Relaxed crystal structures

Ac2Cu2I (P-6m2), relaxed in r2SCAN+rVV10:
{"group": "P-6m2", "cell": {"a": 4.343, "c": 9.127}, "sites": [["Ac", "2g", 0, 0, 0.2066], ["Cu", "1c", "1/3", "2/3", 0], ["Cu", "1e", "2/3", "1/3", 0], ["I", "1d", "1/3", "2/3", 0.5]]}

Ac2Os2I (P-6m2), relaxed in r2SCAN+rVV10:
{"group": "P-6m2", "cell": {"a": 4.348, "c": 9.43}, "sites": [["Ac", "2g", 0, 0, 0.2175], ["Os", "1c", "1/3", "2/3", 0], ["Os", "1e", "2/3", "1/3", 0], ["I", "1d", "1/3", "2/3", 0.5]]}

Ac2OsIrI (P-6m2), relaxed in r2SCAN+rVV10:
{"group": "P-6m2", "cell": {"a": 4.391, "c": 9.256}, "sites": [["Ac", "2g", 0, 0, 0.2123], ["Os", "1c", "1/3", "2/3", 0], ["Ir", "1e", "2/3", "1/3", 0], ["I", "1d", "1/3", "2/3", 0.5]]}

La2AcIn (P4/mmm), relaxed in r2SCAN+rVV10:
{"group": "P4/mmm", "cell": {"a": 5.12, "c": 5.15}, "sites": [["In", "1a", 0, 0, 0], ["Ac", "1c", 0.5, 0.5, 0], ["La", "2e", 0, 0.5, 0.5]]}

LaAc2In (P4/mmm), relaxed in r2SCAN+rVV10:
{"group": "P4/mmm", "cell": {"a": 5.271, "c": 5.134}, "sites": [["In", "1a", 0, 0, 0], ["La", "1c", 0.5, 0.5, 0], ["Ac", "2e", 0, 0.5, 0.5]]}

La2AcTl (P4/mmm), relaxed in r2SCAN+rVV10:
{"group": "P4/mmm", "cell": {"a": 5.109, "c": 5.151}, "sites": [["Tl", "1a", 0, 0, 0], ["Ac", "1c", 0.5, 0.5, 0], ["La", "2e", 0, 0.5, 0.5]]}

La4Ac2TlIn (I4/mmm), relaxed in r2SCAN+rVV10:
{"group": "I4/mmm", "cell": {"a": 7.234, "c": 10.3}, "sites": [["In", "2a", 0, 0, 0], ["Tl", "2b", 0, 0, 0.5], ["Ac", "4c", 0, 0.5, 0], ["La", "8f", 0.25, 0.25, 0.25]]}

La2AcCd (P4/mmm), relaxed in r2SCAN+rVV10:
{"group": "P4/mmm", "cell": {"a": 5.089, "c": 5.192}, "sites": [["Cd", "1a", 0, 0, 0], ["Ac", "1c", 0.5, 0.5, 0], ["La", "2e", 0, 0.5, 0.5]]}

La2AcTl (P4/mmm), relaxed in r2SCAN+rVV10:
{"group": "P4/mmm", "cell": {"a": 5.175, "c": 10.03}, "sites": [["Ac", "2f", 0, 0.5, 0], ["La", "2e", 0, 0.5, 0.5], ["Tl", "2g", 0, 0, 0.2577], ["La", "2h", 0.5, 0.5, 0.2737]]}

La2AcTl (P42/mmc), relaxed in r2SCAN+rVV10:
{"group": "P4_2/mmc", "cell": {"a": 5.127, "c": 10.259}, "sites": [["Ac", "2c", 0, 0.5, 0], ["La", "2d", 0, 0.5, 0.5], ["Tl", "2e", 0, 0, 0.25], ["La", "2f", 0.5, 0.5, 0.25]]}

La4Ac2TlIn (P4/mmm), relaxed in r2SCAN+rVV10:
{"group": "P4/mmm", "cell": {"a": 5.124, "c": 10.308}, "sites": [["In", "1a", 0, 0, 0], ["Tl", "1b", 0, 0, 0.5], ["Ac", "1c", 0.5, 0.5, 0], ["Ac", "1d", 0.5, 0.5, 0.5], ["La", "4i", 0, 0.5, 0.2493]]}

AcPbBi2 (P4/mmm), relaxed in r2SCAN+rVV10:
{"group": "P4/mmm", "cell": {"a": 5.256, "c": 4.693}, "sites": [["Pb", "1a", 0, 0, 0], ["Ac", "1c", 0.5, 0.5, 0], ["Bi", "2e", 0, 0.5, 0.5]]}

La2AcIn (Cmcm), relaxed in r2SCAN+rVV10:
{"group": "Cmcm", "cell": {"a": 7.386, "b": 12.876, "c": 5.712}, "sites": [["In", "4c", 0, 0.3352, 0.25], ["Ac", "4c", 0, 0.8231, 0.25], ["La", "8g", 0.2751, 0.0851, 0.25]]}

La2AcIn (P4/mmm), relaxed in r2SCAN+rVV10:
{"group": "P4/mmm", "cell": {"a": 5.176, "c": 10.063}, "sites": [["Ac", "2f", 0, 0.5, 0], ["La", "2e", 0, 0.5, 0.5], ["In", "2g", 0, 0, 0.2572], ["La", "2h", 0.5, 0.5, 0.2728]]}
